Relaxed structures: La2Ni2O5

Films of La2Ni2O5 were cut with (110) or (101) faces. Each has the bulk's composition, and bare surfaces. Indices refer to the conventional cell of the ordered crystal (P42/m). The in-plane lattice was held at the bulk's, and all atoms relaxed.

The (110) surface of La2Ni2O5 (P42/m), 9.3 Å film, relaxed in HSE06:
36
Lattice="5.3746 0 0 0 9.3534 0 0 0 21.1706" pbc="T T F"
La 0 3.334 6.686
O 1.381 8.463 6.73
O 3.993 8.463 6.73
Ni 2.687 0.39 7.107
La 2.687 6.742 7.457
O 1.324 1.715 7.558
O 4.05 1.715 7.558
Ni 0 8.163 7.944
O 1.325 4.602 7.962
O 4.049 4.602 7.962
Ni 0 1.193 8.819
La 2.687 2.977 9.059
O 1.317 7.621 9.244
O 4.058 7.621 9.244
Ni 2.687 8.908 9.619
La 0 5.49 9.841
O 1.367 0.828 10.108
O 4.008 0.828 10.108
O 1.367 3.849 11.063
O 4.008 3.849 11.063
La 0 8.54 11.329
Ni 2.687 5.122 11.552
O 1.317 6.409 11.927
O 4.058 6.409 11.927
La 2.687 1.7 12.111
Ni 0 3.484 12.351
O 1.325 0.075 13.209
O 4.049 0.075 13.209
Ni 0 5.868 13.227
O 1.324 2.962 13.612
O 4.05 2.962 13.612
La 2.687 7.289 13.714
Ni 2.687 4.287 14.063
O 1.381 5.567 14.441
O 3.993 5.567 14.441
La 0 1.342 14.485

The (110) surface of La2Ni2O5 (P42/m), 9.3 Å film, relaxed in PBEsol:
36
Lattice="5.3338 0 0 0 9.2976 0 0 0 21.1706" pbc="T T F"
La 0 3.318 6.701
O 1.361 8.416 6.763
O 3.973 8.416 6.763
Ni 2.667 0.367 7.176
O 1.332 1.676 7.519
O 4.002 1.676 7.519
La 2.667 6.662 7.536
O 1.32 4.581 7.975
O 4.014 4.581 7.975
Ni 0 8.144 7.994
Ni 0 1.192 8.79
La 2.667 2.937 9.073
O 1.303 7.596 9.279
O 4.031 7.596 9.279
Ni 2.667 8.895 9.619
La 0 5.432 9.869
O 1.354 0.874 10.096
O 3.979 0.874 10.096
O 1.354 3.775 11.075
O 3.979 3.775 11.075
La 0 8.514 11.301
Ni 2.667 5.051 11.551
O 1.303 6.351 11.892
O 4.031 6.351 11.892
La 2.667 1.711 12.098
Ni 0 3.456 12.381
O 1.32 0.068 13.195
O 4.014 0.068 13.195
Ni 0 5.802 13.177
La 2.667 7.284 13.635
O 1.332 2.973 13.651
O 4.002 2.973 13.651
Ni 2.667 4.282 13.994
O 1.361 5.53 14.407
O 3.973 5.53 14.407
La 0 1.331 14.47

The (110) surface of La2Ni2O5 (P42/m), 9.3 Å film, relaxed in r2SCAN:
36
Lattice="5.3657 0 0 0 9.3801 0 0 0 21.1706" pbc="T T F"
La 0 3.336 6.667
O 1.371 8.497 6.736
O 3.994 8.497 6.736
Ni 2.683 0.378 7.143
O 1.332 1.694 7.528
O 4.033 1.694 7.528
La 2.683 6.737 7.477
O 1.327 4.616 7.945
O 4.039 4.616 7.945
Ni 0 8.215 7.964
Ni 0 1.194 8.792
La 2.683 2.975 9.061
O 1.314 7.663 9.255
O 4.052 7.663 9.255
Ni 2.683 8.961 9.61
La 0 5.494 9.846
O 1.362 0.857 10.092
O 4.004 0.857 10.092
O 1.362 3.833 11.078
O 4.004 3.833 11.078
La 0 8.576 11.324
Ni 2.683 5.109 11.56
O 1.314 6.407 11.916
O 4.052 6.407 11.916
La 2.683 1.715 12.11
Ni 0 3.496 12.378
O 1.327 0.074 13.225
O 4.039 0.074 13.225
Ni 0 5.855 13.207
O 1.332 2.996 13.643
O 4.033 2.996 13.643
La 2.683 7.333 13.694
Ni 2.683 4.312 14.028
O 1.371 5.573 14.434
O 3.994 5.573 14.434
La 0 1.354 14.503

The (110) surface of La2Ni2O5 (P42/m), 9.3 Å film, relaxed in r2SCAN+rVV10:
36
Lattice="5.3502 0 0 0 9.3428 0 0 0 21.1706" pbc="T T F"
La 0 3.322 6.667
O 1.365 8.463 6.743
O 3.986 8.463 6.743
Ni 2.675 0.376 7.152
O 1.328 1.686 7.533
O 4.022 1.686 7.533
La 2.675 6.702 7.484
O 1.323 4.6 7.948
O 4.027 4.6 7.948
Ni 0 8.181 7.972
Ni 0 1.191 8.797
La 2.675 2.964 9.067
O 1.311 7.631 9.262
O 4.039 7.631 9.262
Ni 2.675 8.926 9.617
La 0 5.474 9.846
O 1.357 0.859 10.095
O 3.993 0.859 10.095
O 1.357 3.812 11.076
O 3.993 3.812 11.076
La 0 8.54 11.325
Ni 2.675 5.089 11.554
O 1.311 6.384 11.909
O 4.039 6.384 11.909
La 2.675 1.708 12.103
Ni 0 3.48 12.373
O 1.323 0.072 13.222
O 4.027 0.072 13.222
Ni 0 5.833 13.198
O 1.328 2.985 13.638
O 4.022 2.985 13.638
La 2.675 7.312 13.687
Ni 2.675 4.296 14.019
O 1.365 5.551 14.427
O 3.986 5.551 14.427
La 0 1.349 14.504

The (101) surface of La2Ni2O5 (P42/m), 8.3 Å film, relaxed in HSE06:
36
Lattice="6.6138 0 0 0 8.5223 0 0 0 21.0097" pbc="T T F"
O 3.745 4.599 6.726
Ni 4.314 2.949 7.062
O 5.157 1.297 7.165
O 0.128 6.237 7.288
La 0.635 8.368 7.578
La 1.684 4.539 7.786
Ni 4.035 0.091 7.887
O 1.405 2.175 7.978
O 2.751 7.347 8.281
La 4.827 5.711 8.623
O 3.805 3.137 8.774
O 5.249 8.134 9.151
Ni 2.643 1.772 9.325
O 6.538 4.308 9.358
La 5.871 2.082 9.558
O 1.399 0.498 9.875
Ni 2.123 7.313 10.078
O 2.745 5.543 10.2
O 3.868 1.354 10.81
Ni 4.49 8.107 10.932
O 5.215 6.399 11.135
La 0.743 4.815 11.452
O 0.076 2.589 11.652
Ni 3.971 5.125 11.685
O 1.365 7.285 11.859
O 2.809 3.76 12.236
La 1.787 1.186 12.387
O 3.863 8.072 12.728
O 5.209 4.722 13.031
Ni 2.579 6.806 13.123
La 4.929 2.358 13.224
La 5.979 7.051 13.432
O 6.486 0.66 13.722
O 1.457 5.6 13.844
Ni 2.3 3.948 13.947
O 2.868 2.298 14.284

The (101) surface of La2Ni2O5 (P42/m), 8.3 Å film, relaxed in r2SCAN+rVV10:
36
Lattice="6.6063 0 0 0 8.5012 0 0 0 21.0097" pbc="T T F"
O 3.741 4.554 6.704
Ni 4.282 2.91 7.093
O 5.139 1.306 7.199
O 0.115 6.217 7.257
La 0.65 8.341 7.556
La 1.667 4.534 7.779
Ni 4.013 0.107 7.913
O 1.381 2.175 7.994
O 2.742 7.306 8.298
La 4.81 5.701 8.612
O 3.764 3.154 8.803
O 5.261 8.102 9.167
Ni 2.651 1.758 9.316
O 6.526 4.306 9.353
La 5.877 2.067 9.561
O 1.413 0.496 9.878
Ni 2.137 7.295 10.094
O 2.749 5.523 10.211
O 3.857 1.357 10.798
Ni 4.47 8.087 10.915
O 5.194 6.385 11.132
La 0.729 4.813 11.449
O 0.081 2.574 11.656
Ni 3.956 5.122 11.694
O 1.345 7.279 11.842
O 2.842 3.726 12.207
La 1.797 1.179 12.398
O 3.864 8.075 12.712
O 5.225 4.705 13.016
Ni 2.594 6.773 13.097
La 4.939 2.346 13.231
La 5.956 7.041 13.454
O 6.491 0.663 13.752
O 1.467 5.574 13.811
Ni 2.324 3.97 13.917
O 2.865 2.326 14.306
